Relaxed surfaces of SrCu9Al4 (R-3m)

Miller indices refer to the conventional cell with roughly a = 4.2 Å, c = 41.7 Å. A slab's termination, or an adsorbate's site, needn't be the most stable one. Unless it was free, the lattice is the bulk crystal's, which may come from another functional.

A (0001) slab (4 Al, 9 Cu and 1 Sr atoms), relaxed in r2SCAN with the first 5 atoms held:
14
Lattice="4.1247 0 0 -2.0624 3.5721 0 0 0 27.177" pbc="T T F"
Cu 2.062 1.191 12.276
Cu 0 2.381 12.973
Al 0 0 13.765
Cu 2.062 1.191 14.688
Al 0 2.381 15.61
Sr 0 0 7.861
Cu 2.062 1.191 9.84
Al 0 2.381 10.433
Cu 0 0 11.237
Cu 0 0 16.307
Cu 2.062 1.191 17.103
Cu 0 2.381 18.27
Al 0 0 18.839
Cu 2.062 1.191 19.46

A (0001) slab (8 Al, 18 Cu and 2 Sr atoms), relaxed in r2SCAN with the first 14 atoms held:
28
Lattice="4.1247 0 0 0 7.1443 0 0 0 29.375" pbc="T T F"
Cu 2.062 1.191 12.276
Cu 0 4.763 12.276
Cu 0 2.381 12.973
Cu 2.062 5.954 12.973
Al 0 0 13.765
Al 2.062 3.572 13.765
Cu 2.062 1.191 14.688
Cu 0 4.763 14.688
Al 0 2.381 15.61
Al 2.062 5.954 15.61
Cu 0 0 16.402
Cu 2.062 3.572 16.402
Cu 2.062 1.191 17.099
Cu 0 4.763 17.099
Sr 0 0.087 7.936
Cu 2.062 1.234 9.862
Cu 0 4.765 9.919
Al 2.062 5.989 10.39
Al 0 2.382 10.473
Cu 0 0.002 11.236
Cu 2.062 3.592 11.169
Cu 0 2.379 18.139
Cu 2.062 5.934 18.206
Al 0 7.143 18.902
Al 2.062 3.536 18.985
Cu 2.062 1.147 19.513
Cu 0 4.761 19.456
Sr 0 2.295 21.439

A (0001) slab (4 Al, 9 Cu and 1 Sr atoms), relaxed in r2SCAN with the first 6 atoms held:
14
Lattice="4.1247 0 0 -2.0624 3.5721 0 0 0 27.177" pbc="T T F"
Sr 0 0 6.611
Cu 2.062 1.191 8.59
Al 0 2.381 9.183
Cu 0 0 9.987
Cu 2.062 1.191 11.026
Cu 0 2.381 11.723
Al 0 0 12.491
Cu 2.062 1.191 13.458
Al 0 2.381 14.45
Cu 0 0 15.055
Cu 2.062 1.191 15.878
Cu 0 2.381 17.083
Al 0 0 17.602
Cu 2.062 1.191 18.237

A (0001) slab (4 Al, 9 Cu and 1 Sr atoms), relaxed in r2SCAN with the first 8 atoms held:
14
Lattice="4.1247 0 0 -2.0624 3.5721 0 0 0 27.177" pbc="T T F"
Cu 2.062 1.191 6.467
Al 0 0 7.088
Cu 0 2.381 7.657
Cu 2.062 1.191 8.824
Cu 0 0 9.62
Al 0 2.381 10.317
Cu 2.062 1.191 11.24
Al 0 0 12.162
Cu 0 2.381 12.922
Cu 2.062 1.191 13.691
Cu 0 0 14.701
Al 0 2.381 15.48
Cu 2.062 1.191 16.111
Sr 0 0 18.074

A (0001) slab with H added as an adsorbate (12 Al, 27 Cu, 1 H and 3 Sr atoms), relaxed in r2SCAN with the first 24 atoms held:
43
Lattice="0 7.1443 0 -6.1871 3.5721 0 0 0 27.177" pbc="T T F"
Cu -2.062 1.191 6.467
Cu -4.125 4.763 6.467
Cu 0 4.763 6.467
Al 0 0 7.088
Al -2.062 3.572 7.088
Al -4.125 7.144 7.088
Cu -4.125 2.381 7.657
Cu 0 2.381 7.657
Cu -2.062 5.954 7.657
Cu -2.062 1.191 8.824
Cu -4.125 4.763 8.824
Cu 0 4.763 8.824
Cu 0 0 9.62
Cu -2.062 3.572 9.62
Cu -4.125 7.144 9.62
Al -4.125 2.381 10.317
Al 0 2.381 10.317
Al -2.062 5.954 10.317
Cu -2.062 1.191 11.24
Cu -4.125 4.763 11.24
Cu 0 4.763 11.24
Al 0 0 12.162
Al -2.062 3.572 12.162
Al -4.125 7.144 12.162
Cu -4.126 2.382 12.885
Cu -6.186 5.954 12.885
Cu -2.062 5.952 12.885
Cu -2.062 1.191 13.693
Cu -4.125 4.763 13.697
Cu 0 4.763 13.697
Cu -0.022 0.012 14.716
Cu -2.062 3.547 14.716
Cu -4.103 7.157 14.716
Al -4.153 2.398 15.424
Al -2.062 5.921 15.424
Al -6.159 5.97 15.424
Cu -2.062 1.191 16.088
Cu -4.125 4.763 16.126
Cu 0 4.763 16.126
H -2.062 1.191 17.725
Sr -6.176 3.566 18.069
Sr -2.062 3.585 18.069
Sr -4.136 7.138 18.069

A (0001) slab with H added as an adsorbate (12 Al, 27 Cu, 1 H and 3 Sr atoms), relaxed in r2SCAN with the first 24 atoms held:
43
Lattice="0 7.1443 0 -6.1871 3.5721 0 0 0 27.177" pbc="T T F"
Cu -2.062 1.191 6.467
Cu -4.125 4.763 6.467
Cu 0 4.763 6.467
Al 0 0 7.088
Al -2.062 3.572 7.088
Al -4.125 7.144 7.088
Cu -4.125 2.381 7.657
Cu 0 2.381 7.657
Cu -2.062 5.954 7.657
Cu -2.062 1.191 8.824
Cu -4.125 4.763 8.824
Cu 0 4.763 8.824
Cu 0 0 9.62
Cu -2.062 3.572 9.62
Cu -4.125 7.144 9.62
Al -4.125 2.381 10.317
Al 0 2.381 10.317
Al -2.062 5.954 10.317
Cu -2.062 1.191 11.24
Cu -4.125 4.763 11.24
Cu 0 4.763 11.24
Al 0 0 12.162
Al -2.062 3.572 12.162
Al -4.125 7.144 12.162
Cu -0.004 2.384 12.929
Cu -2.059 5.956 12.929
Cu -4.125 9.521 12.929
Cu -4.125 4.763 13.594
Cu -2.062 1.191 13.737
Cu 0 4.763 13.737
Cu -6.162 3.587 14.698
Cu -2.087 3.587 14.698
Cu -4.125 7.116 14.698
Al -0.03 2.399 15.494
Al -2.032 5.971 15.494
Al -4.125 9.491 15.494
Cu -4.125 4.763 15.933
Cu -2.062 1.191 16.186
Cu 0 4.763 16.186
Sr -6.07 3.64 18.089
Sr -2.18 3.64 18.089
Sr -4.125 7.009 18.089
H -4.125 4.763 19.119
